Relaxed point defects in Y3InO6 (R-3)

Each is one defect in a periodic cell, named by the atoms that it adds and removes. Nearby atoms may have rearranged, and its site needn't be the most stable one. Unless it was free, the lattice is the bulk crystal's, which may come from another functional.

One interstitial In atom (In7O36Y18, charge -2, atomic moments summing to 0.7 μB), loosely relaxed in r2SCAN:
61
Lattice="4.7601 -8.2447 0 -4.7601 -8.2447 0 0 0 -11.0646" pbc="T T T"
O -1.135 -12.516 -10.353
O 1.891 -11.216 -10.352
O -0.75 -9.247 -10.351
O 3.061 -8.016 -9.828
O -3.712 -6.888 -9.811
O 0.654 -1.584 -9.822
Y 0.881 -7.701 -9.719
Y -2.347 -5.155 -9.715
Y 1.472 -3.632 -9.716
In 0.002 -10.992 -9.276
Y -0.886 -14.272 -8.886
Y 3.286 -10.123 -8.886
Y -2.391 -8.581 -8.89
O -1.026 -6.795 -8.911
O 1.644 -5.738 -8.901
O -0.608 -3.955 -8.907
O 0.792 -12.733 -8.226
O -1.903 -10.804 -8.224
O 1.119 -9.437 -8.225
In 0.002 -5.496 -7.514
In 0.001 -0.001 -6.921
O -0.956 -14.343 -6.699
O 3.38 -10.156 -6.699
O -2.414 -8.484 -6.703
O 0.598 -7.04 -6.162
O -1.635 -5.237 -6.165
O 1.041 -4.209 -6.154
Y 0.861 -13.109 -6.009
Y -2.262 -10.677 -6.006
Y 1.406 -9.191 -6.006
Y -1.403 -7.298 -5.147
Y 2.267 -5.812 -5.147
Y -0.857 -3.379 -5.142
O -1.037 -12.279 -5
O 1.639 -11.251 -4.986
O -0.595 -9.449 -4.991
O -3.375 -6.332 -4.452
O 0.962 -2.146 -4.452
O 2.417 -8.004 -4.449
In -4.757 -8.242 -4.231
In 0.001 -10.993 -3.638
O -1.116 -7.053 -2.925
O 1.907 -5.685 -2.928
O -0.789 -3.755 -2.924
Y 2.393 -7.907 -2.261
Y -3.281 -6.364 -2.264
Y 0.891 -2.22 -2.265
O 0.613 -12.532 -2.242
O -1.639 -10.752 -2.247
O 1.028 -9.693 -2.238
In 0.001 -5.497 -1.875
Y -1.468 -12.859 -1.434
Y 2.352 -11.332 -1.434
Y -0.879 -8.788 -1.43
O -0.65 -14.906 -1.328
O 3.718 -9.598 -1.335
O -3.061 -8.473 -1.322
O 0.752 -7.242 -0.798
O -1.887 -5.271 -0.797
O 1.139 -3.975 -0.796
In -4.758 -8.243 -0.04

One interstitial In atom (In7O36Y18, atomic moments summing to 0.7 μB), loosely relaxed in r2SCAN:
61
Lattice="4.7601 -8.2447 0 -4.7601 -8.2447 0 0 0 -11.0646" pbc="T T T"
In -4.754 -8.244 -11.036
O -1.153 -12.481 -10.371
O 1.872 -11.252 -10.371
O -0.705 -9.248 -10.37
Y 0.913 -7.681 -9.69
Y -2.344 -5.192 -9.685
Y 1.441 -3.616 -9.688
O 3.138 -8.005 -9.632
O -3.741 -6.96 -9.606
O 0.608 -1.523 -9.612
In 0.005 -10.993 -9.281
Y -0.914 -14.156 -8.911
Y 3.2 -10.205 -8.915
Y -2.273 -8.618 -8.914
O -0.988 -6.807 -8.88
O 1.636 -5.699 -8.87
O -0.636 -3.982 -8.875
O 0.798 -12.713 -8.211
O -1.885 -10.82 -8.211
O 1.1 -9.443 -8.209
In 0.004 -5.496 -7.466
In -4.747 -8.245 -6.882
O -0.908 -14.449 -6.741
O 3.451 -10.057 -6.743
O -2.525 -8.479 -6.743
O 0.616 -7.041 -6.108
O -1.642 -5.25 -6.113
O 1.039 -4.194 -6.103
Y 0.874 -13.124 -6.011
Y -2.273 -10.681 -6.007
Y 1.417 -9.173 -6.005
Y -1.411 -7.317 -5.132
Y 2.288 -5.811 -5.13
Y -0.862 -3.36 -5.128
O -1.027 -12.297 -5.038
O 1.654 -11.237 -5.028
O -0.607 -9.447 -5.03
O 2.547 -8.01 -4.425
O -3.443 -6.437 -4.429
O 0.912 -2.035 -4.431
In -4.756 -8.243 -4.229
In 0.006 -10.994 -3.667
O -1.114 -7.05 -2.92
O 1.909 -5.689 -2.917
O -0.78 -3.754 -2.918
O 0.624 -12.534 -2.27
O -1.64 -10.757 -2.275
O 1.032 -9.687 -2.267
Y 2.363 -7.892 -2.216
Y -3.248 -6.343 -2.222
Y 0.901 -2.255 -2.224
In 0.004 -5.496 -1.856
Y -1.456 -12.849 -1.444
Y 2.346 -11.33 -1.444
Y -0.87 -8.799 -1.442
O -0.621 -14.929 -1.323
O 3.733 -9.568 -1.328
O -3.085 -8.481 -1.309
O 0.769 -7.239 -0.77
O -1.89 -5.285 -0.77
O 1.134 -3.961 -0.77

One Y vacancy (In6O36Y17, charge -1), loosely relaxed in r2SCAN:
59
Lattice="4.7601 -8.2447 0 -4.7601 -8.2447 0 0 0 -11.0646" pbc="T T T"
O -1.248 -12.313 -10.36
O 1.918 -11.206 -10.32
O -0.827 -9.209 -10.272
O 2.858 -8.404 -10.252
O -3.465 -6.975 -9.877
Y 0.787 -7.821 -9.653
Y -2.381 -5.136 -9.685
Y 1.487 -3.408 -9.722
O 0.576 -1.447 -9.648
In -0.032 -11.098 -9.158
O 2.962 -7.677 -8.906
Y 3.232 -10.098 -8.758
O -0.453 -4 -8.799
Y -2.431 -8.505 -8.729
O -0.903 -6.739 -8.718
O 1.092 -12.533 -8.065
O -1.968 -10.72 -8.105
O 1.036 -9.509 -8.133
In -0.153 -5.422 -7.268
O 3.562 -9.797 -6.591
O -2.873 -8.402 -6.581
O -0.82 -14.689 -6.384
O 0.598 -6.992 -6.056
Y 0.767 -13.192 -6.045
Y -2.385 -10.612 -5.956
Y 1.425 -9.105 -5.984
O 0.983 -4.159 -6.025
O -1.713 -5.241 -5.908
In 4.695 -8.196 -5.524
O -1.085 -12.238 -5.062
O -0.652 -9.401 -5.058
Y 2.327 -5.816 -5.071
Y -0.963 -3.253 -5.066
O 1.602 -11.18 -5.04
Y -1.511 -7.335 -5.04
O 0.715 -1.73 -4.485
O 2.748 -8.046 -4.398
O -3.605 -6.702 -4.405
In -0.019 -10.954 -3.678
O -1.136 -7.005 -2.902
O 1.882 -5.68 -2.876
O -0.781 -3.697 -2.935
O 0.608 -12.48 -2.288
O -1.68 -10.719 -2.331
Y -3.307 -6.319 -2.278
Y 0.854 -2.148 -2.317
O 0.982 -9.631 -2.25
Y 2.386 -7.866 -2.225
In -0.018 -5.446 -1.829
O -3.129 -8.448 -1.455
O -0.63 -14.883 -1.388
Y -1.467 -12.798 -1.377
Y 2.343 -11.266 -1.4
O 3.754 -9.507 -1.445
Y -0.927 -8.76 -1.39
O -1.908 -5.198 -0.804
O 1.099 -3.878 -0.768
O 0.685 -7.19 -0.709
In 0.058 -16.365 -0.005

One Y vacancy (In6O36Y17, charge +1), loosely relaxed in r2SCAN:
59
Lattice="4.7601 -8.2447 0 -4.7601 -8.2447 0 0 0 -11.0646" pbc="T T T"
O -1.111 -12.256 -10.471
O 1.966 -11.221 -10.378
O -0.785 -9.179 -10.286
O -3.646 -7.052 -9.771
Y 0.742 -7.695 -9.655
Y -2.444 -5.249 -9.729
Y 1.611 -3.652 -9.674
O 0.475 -1.568 -9.64
In 0.044 -11.004 -9.262
O -0.458 -4.18 -8.856
Y -2.469 -8.606 -8.753
Y 3.299 -10.474 -8.709
O -1.019 -6.853 -8.711
O 1.882 -5.86 -8.572
O 1.349 -9.309 -8.296
O 3.267 -6.402 -8.336
O 1.24 -12.343 -8.081
O -1.878 -10.757 -8.139
In -0.08 -5.538 -7.301
O 3.656 -6.488 -6.912
O 3.618 -9.889 -6.601
O -2.924 -8.506 -6.603
Y 0.849 -13.147 -6.12
Y -2.369 -10.702 -5.985
Y 1.462 -9.144 -6.049
O 0.57 -7.076 -5.985
O 0.966 -4.212 -5.992
O -1.7 -5.313 -5.948
In -0.024 -0.116 -5.534
O -0.63 -9.497 -5.158
O -1.05 -12.371 -5.142
O 1.62 -11.248 -5.111
Y -1.513 -7.421 -5.103
Y 2.256 -5.827 -5.068
Y -0.929 -3.354 -5.04
O -3.763 -6.718 -4.583
O 2.854 -8.017 -4.538
O 0.744 -1.822 -4.44
In -0.014 -11.029 -3.744
O -1.171 -7.074 -2.953
O 1.858 -5.759 -2.925
O -0.774 -3.746 -2.891
O 0.618 -12.569 -2.371
O -1.666 -10.787 -2.383
O 1.021 -9.694 -2.361
Y -3.331 -6.401 -2.371
Y 2.41 -7.932 -2.323
Y 0.879 -2.246 -2.272
In -0.021 -5.531 -1.825
O -3.107 -8.514 -1.46
O -0.638 -14.985 -1.377
Y -1.448 -12.865 -1.421
Y 2.323 -11.355 -1.439
Y -0.889 -8.841 -1.435
O 3.716 -9.53 -1.312
O -1.948 -5.336 -0.827
O 0.809 -7.306 -0.744
O 1.143 -4.007 -0.749
In -4.655 -8.238 -0.041

One Y vacancy (In6O36Y17, charge +3), loosely relaxed in r2SCAN:
59
Lattice="4.7601 -8.2447 0 -4.7601 -8.2447 0 0 0 -11.0646" pbc="T T T"
In -0.007 -16.367 -11.055
O -1.242 -12.329 -10.365
O 1.947 -11.16 -10.309
O -0.812 -9.212 -10.303
O -3.636 -6.927 -9.752
Y 0.738 -7.836 -9.703
Y -2.367 -5.122 -9.716
Y 1.489 -3.415 -9.739
O 0.509 -1.43 -9.642
In -0.019 -11.079 -9.197
O 3.156 -7.695 -9.154
O -0.908 -6.778 -8.779
O -0.451 -4.041 -8.805
Y 3.289 -10.247 -8.691
Y -2.432 -8.542 -8.737
O -0.912 -14.852 -8.517
O 1.17 -9.444 -8.198
O 1.101 -12.52 -8.086
O -1.941 -10.707 -8.143
In -0.175 -5.47 -7.284
O 3.868 -6.736 -7.17
O 3.586 -9.851 -6.561
O -2.919 -8.45 -6.6
O 0.587 -7.037 -6.073
Y 0.876 -13.129 -6.042
Y -2.385 -10.688 -5.999
Y 1.423 -9.14 -6.008
O 0.957 -4.202 -6.032
O -1.702 -5.286 -5.891
In -0.005 -0.131 -5.461
O -1.076 -12.393 -5.188
O 1.593 -11.232 -5.068
O -0.668 -9.48 -5.118
Y -1.521 -7.392 -5.069
Y 2.201 -5.792 -5.008
Y -0.944 -3.32 -5.013
O 2.852 -7.928 -4.559
O -3.767 -6.707 -4.565
O 0.746 -1.824 -4.423
In -0.073 -11.012 -3.721
O -1.218 -7.029 -2.933
O 1.792 -5.704 -2.912
O -0.838 -3.679 -2.86
O -1.719 -10.746 -2.352
O 0.973 -9.648 -2.373
O 0.548 -12.512 -2.337
Y 2.364 -7.889 -2.315
Y -3.383 -6.348 -2.349
Y 0.816 -2.176 -2.23
In -0.084 -5.479 -1.816
O -0.692 -14.923 -1.386
Y -1.516 -12.828 -1.378
Y 2.264 -11.279 -1.411
Y -0.941 -8.789 -1.447
O -3.167 -8.433 -1.39
O 3.647 -9.462 -1.267
O -2.004 -5.273 -0.819
O 1.07 -3.936 -0.756
O 0.755 -7.263 -0.744

One Y vacancy (In6O36Y17, atomic moments summing to 0.9 μB), loosely relaxed in r2SCAN:
59
Lattice="4.7601 -8.2447 0 -4.7601 -8.2447 0 0 0 -11.0646" pbc="T T T"
O -1.13 -12.223 -10.494
O 1.912 -11.17 -10.379
O -0.858 -9.154 -10.297
O -3.668 -7.028 -9.837
Y -2.499 -5.198 -9.688
Y 1.553 -3.741 -9.663
O 0.436 -1.532 -9.691
Y 0.694 -7.605 -9.638
In -0.013 -10.962 -9.263
Y -2.52 -8.598 -8.773
O 1.511 -5.771 -8.843
O -0.651 -4.048 -8.805
Y 3.275 -10.343 -8.737
O -1.153 -6.835 -8.691
O 1.27 -9.288 -8.279
O -1.938 -10.757 -8.153
O 1.089 -12.361 -8.073
O 3.653 -6.9 -8
In -0.025 -5.514 -7.391
O -0.692 -14.853 -6.71
O 3.625 -9.872 -6.591
O -2.89 -8.521 -6.582
Y 0.921 -13.135 -6.093
Y -2.34 -10.708 -6.005
Y 1.478 -9.147 -6.049
O 0.626 -7.069 -6.008
O -1.645 -5.307 -5.968
O 1.013 -4.221 -5.994
In 0.023 -0.134 -5.467
O -1.015 -12.384 -5.155
O -0.603 -9.497 -5.153
O 1.655 -11.238 -5.084
Y -1.473 -7.404 -5.124
Y 2.296 -5.844 -5.08
Y -0.891 -3.361 -5.071
O 2.861 -8.033 -4.511
O -3.68 -6.728 -4.529
O 0.77 -1.85 -4.439
In -0.005 -11.03 -3.741
O -1.15 -7.071 -2.956
O 1.858 -5.751 -2.964
O -0.784 -3.747 -2.911
O 0.621 -12.566 -2.367
O -1.667 -10.796 -2.395
O 1.01 -9.701 -2.351
Y -3.305 -6.394 -2.357
Y 2.389 -7.93 -2.325
Y 0.877 -2.259 -2.274
In -0.025 -5.53 -1.835
O -3.113 -8.517 -1.499
O -0.648 -14.982 -1.41
Y -1.45 -12.863 -1.416
Y 2.321 -11.349 -1.429
Y -0.893 -8.847 -1.424
O 3.71 -9.53 -1.347
O 0.79 -7.31 -0.772
O -1.941 -5.309 -0.809
O 1.129 -4.012 -0.785
In -4.665 -8.23 -0.08

One Y vacancy (In6O36Y17, charge +2, atomic moments summing to 0.9 μB), loosely relaxed in r2SCAN:
59
Lattice="4.7601 -8.2447 0 -4.7601 -8.2447 0 0 0 -11.0646" pbc="T T T"
O -1.123 -12.321 -10.426
O 1.946 -11.235 -10.367
O -0.83 -9.213 -10.295
Y 0.665 -7.748 -9.695
O -3.698 -7.045 -9.734
Y -2.475 -5.26 -9.724
Y 1.574 -3.611 -9.704
O 0.46 -1.574 -9.65
In 0.032 -11.032 -9.258
O -0.458 -4.185 -8.862
Y 3.293 -10.469 -8.704
Y -2.511 -8.603 -8.74
O -1.044 -6.859 -8.702
O 1.907 -5.857 -8.664
O 3.267 -6.168 -8.425
O 1.38 -9.277 -8.298
O -1.882 -10.757 -8.152
O 1.241 -12.342 -8.049
In -0.116 -5.533 -7.296
O 3.559 -6.277 -7.143
O 3.64 -9.871 -6.585
O -2.917 -8.524 -6.584
Y 0.928 -13.111 -6.059
Y -2.342 -10.727 -6.002
Y 1.478 -9.151 -6.049
O 0.593 -7.079 -6.015
O 0.976 -4.217 -6.015
O -1.665 -5.313 -5.889
In 0.032 -0.177 -5.43
O -1.03 -12.418 -5.175
O -0.612 -9.518 -5.162
O 1.652 -11.241 -5.082
Y -1.489 -7.438 -5.095
Y 2.215 -5.807 -5.013
Y -0.896 -3.353 -5.011
O 2.879 -7.962 -4.581
O -3.743 -6.725 -4.582
O 0.789 -1.867 -4.41
In -0.012 -11.043 -3.733
O -1.169 -7.083 -2.954
O 1.847 -5.76 -2.904
O -0.77 -3.757 -2.872
O 0.621 -12.582 -2.371
O -1.658 -10.807 -2.373
O 1.029 -9.7 -2.379
Y -3.322 -6.407 -2.356
Y 2.407 -7.945 -2.312
Y 0.886 -2.263 -2.244
In -0.032 -5.538 -1.811
Y -0.89 -8.854 -1.459
O -3.102 -8.523 -1.456
O -0.639 -14.99 -1.394
Y -1.438 -12.88 -1.399
Y 2.318 -11.356 -1.437
O 3.711 -9.539 -1.313
O 0.796 -7.325 -0.758
O -1.949 -5.346 -0.805
O 1.146 -4.012 -0.749
In -4.662 -8.235 -0.049

O in place of one In atom (In5O37Y18, atomic moments summing to 0.9 μB), loosely relaxed in r2SCAN:
60
Lattice="4.7601 -8.2447 0 -4.7601 -8.2447 0 0 0 -11.0646" pbc="T T T"
O -1.137 -12.526 -10.335
O 1.887 -11.164 -10.32
O -0.749 -9.193 -10.266
O 0.796 -1.402 -10.127
Y 0.924 -7.66 -9.651
Y 1.509 -3.706 -9.696
O 3.067 -8.02 -9.555
Y -2.329 -5.087 -9.632
O -3.618 -6.846 -9.517
In -0.043 -10.977 -9.218
Y -0.824 -14.381 -8.863
Y 3.216 -10.01 -8.819
Y -2.361 -8.43 -8.769
O -0.959 -6.731 -8.768
O 1.677 -5.686 -8.761
O -0.558 -3.83 -8.79
O -2.046 -10.7 -8.211
O 0.746 -12.673 -8.139
O 1.098 -9.462 -8.121
In 0.018 -5.444 -7.376
O -0.768 -14.708 -6.623
O 3.603 -9.754 -6.638
O -2.849 -8.42 -6.597
Y 0.847 -13.17 -5.991
Y -2.375 -10.63 -5.999
Y 1.443 -9.1 -5.958
O 0.598 -7.01 -5.983
O -1.677 -5.248 -6.03
O 1.008 -4.155 -5.99
In 4.738 -8.213 -5.534
O -1.055 -12.276 -5.08
O 1.627 -11.195 -5.066
O -0.655 -9.421 -5.079
Y -1.494 -7.331 -5.054
Y 2.327 -5.82 -5.092
Y -0.918 -3.282 -5.127
O 2.841 -8.007 -4.451
O 0.741 -1.754 -4.466
O -3.638 -6.68 -4.427
In -0.036 -10.961 -3.703
O -0.787 -3.829 -2.974
O 1.824 -5.707 -2.946
O -1.287 -7.173 -2.816
O 0.603 -12.516 -2.341
O -1.692 -10.714 -2.303
O 1.009 -9.684 -2.285
Y 0.806 -2.315 -2.325
Y 2.51 -7.91 -2.222
Y -3.421 -6.36 -2.216
In -0.052 -5.563 -1.847
O 3.725 -9.664 -1.577
O -0.655 -14.869 -1.508
Y -1.493 -12.868 -1.448
Y 2.315 -11.351 -1.426
Y -0.793 -8.842 -1.355
O -3.215 -8.608 -1.036
O 0.783 -7.269 -0.764
O -1.945 -5.28 -0.755
O 1.1 -3.999 -0.775
O -4.25 -8.667 -0.046

O in place of one In atom (In5O37Y18, charge +2, atomic moments summing to 2.6 μB), loosely relaxed in r2SCAN:
60
Lattice="4.7601 -8.2447 0 -4.7601 -8.2447 0 0 0 -11.0646" pbc="T T T"
O -1.134 -12.531 -10.321
O 1.905 -11.16 -10.322
O -0.748 -9.194 -10.264
O 0.801 -1.393 -10.121
Y 0.886 -7.648 -9.663
Y -2.295 -5.056 -9.654
Y 1.506 -3.697 -9.688
O 3.085 -8.004 -9.56
O -3.681 -6.842 -9.528
In -0.025 -10.976 -9.229
Y -0.887 -14.318 -8.796
Y 3.253 -10.029 -8.808
Y -2.341 -8.478 -8.752
O -1.005 -6.728 -8.774
O 1.645 -5.691 -8.767
O -0.562 -3.834 -8.791
O 0.776 -12.719 -8.164
O -2.018 -10.713 -8.213
O 1.141 -9.448 -8.159
In -0.001 -5.448 -7.368
O -0.771 -14.702 -6.607
O 3.613 -9.76 -6.641
O -2.852 -8.423 -6.606
Y 0.86 -13.172 -5.968
Y -2.371 -10.634 -5.994
Y 1.447 -9.111 -5.968
O 0.598 -7.017 -5.996
O -1.673 -5.248 -6.015
O 1.009 -4.16 -5.998
In 4.74 -8.22 -5.534
O -1.05 -12.278 -5.085
O 1.634 -11.198 -5.059
O -0.645 -9.429 -5.081
Y -1.487 -7.337 -5.064
Y 2.328 -5.813 -5.112
Y -0.906 -3.277 -5.126
O 2.825 -8.009 -4.467
O 0.748 -1.75 -4.461
O -3.637 -6.687 -4.424
In -0.04 -10.977 -3.711
O 1.87 -5.704 -2.921
O -0.783 -3.778 -2.931
O -1.266 -7.156 -2.818
O 0.574 -12.554 -2.326
O -1.681 -10.718 -2.287
O 1.004 -9.713 -2.283
Y 2.416 -7.925 -2.285
Y 0.848 -2.301 -2.334
Y -3.375 -6.373 -2.249
In -0.048 -5.548 -1.83
O 3.72 -9.63 -1.588
O -0.685 -14.918 -1.507
Y -1.509 -12.822 -1.421
Y 2.282 -11.376 -1.425
Y -0.799 -8.842 -1.354
O -3.217 -8.585 -1.031
O 0.776 -7.266 -0.77
O -1.957 -5.292 -0.763
O 1.102 -3.988 -0.773
O -4.238 -8.654 -0.034

O in place of one In atom (In5O37Y18, charge +3, atomic moments summing to 1.6 μB), loosely relaxed in r2SCAN:
60
Lattice="4.7601 -8.2447 0 -4.7601 -8.2447 0 0 0 -11.0646" pbc="T T T"
O -1.145 -12.568 -10.3
O 1.902 -11.223 -10.29
O -0.715 -9.243 -10.303
O 3.1 -8.007 -9.749
O -3.716 -6.938 -9.698
O 0.625 -1.562 -9.711
Y 0.88 -7.678 -9.648
Y -2.336 -5.162 -9.634
Y 1.45 -3.656 -9.637
In -0.006 -11.03 -9.225
Y -0.882 -14.306 -8.908
Y 3.274 -10.09 -8.934
Y -2.379 -8.586 -8.909
O -1.006 -6.793 -8.762
O -0.642 -3.887 -8.651
O 1.687 -5.719 -8.639
O -1.905 -10.75 -8.181
O 1.186 -9.496 -8.151
O 0.681 -12.854 -8.102
In -0.018 -5.493 -7.347
O 3.688 -9.255 -6.552
O -2.608 -8.434 -6.627
O 3.883 -6.888 -6.506
Y 1.253 -9.108 -6.053
Y -2.311 -10.675 -6.033
O -1.611 -5.222 -5.957
Y 0.949 -13.202 -5.936
O 0.617 -7.001 -5.905
O 0.981 -4.13 -5.904
O 4.061 -8.129 -5.765
O -1.008 -12.344 -5.172
O 1.658 -11.163 -5.185
O -0.692 -9.444 -5.083
Y -1.479 -7.282 -4.968
Y 2.265 -5.736 -5.015
Y -0.924 -3.305 -4.995
O 2.963 -8.066 -4.668
O 0.867 -1.955 -4.452
O -3.515 -6.556 -4.427
In 0.004 -11.014 -3.716
O 1.923 -5.792 -2.917
O -0.746 -3.759 -2.912
O -1.11 -7.045 -2.836
O 1.08 -9.66 -2.42
O 0.643 -12.529 -2.341
O -1.627 -10.789 -2.331
Y -3.276 -6.383 -2.251
Y 2.435 -7.912 -2.163
Y 0.918 -2.226 -2.191
In 0.006 -5.519 -1.782
O -0.604 -14.945 -1.356
Y -1.433 -12.864 -1.407
Y 2.343 -11.349 -1.413
O 3.739 -9.582 -1.359
Y -0.843 -8.829 -1.426
O -3.069 -8.509 -1.355
O 1.167 -3.99 -0.752
O 0.822 -7.289 -0.742
O -1.898 -5.263 -0.73
In -4.721 -8.25 -0.022
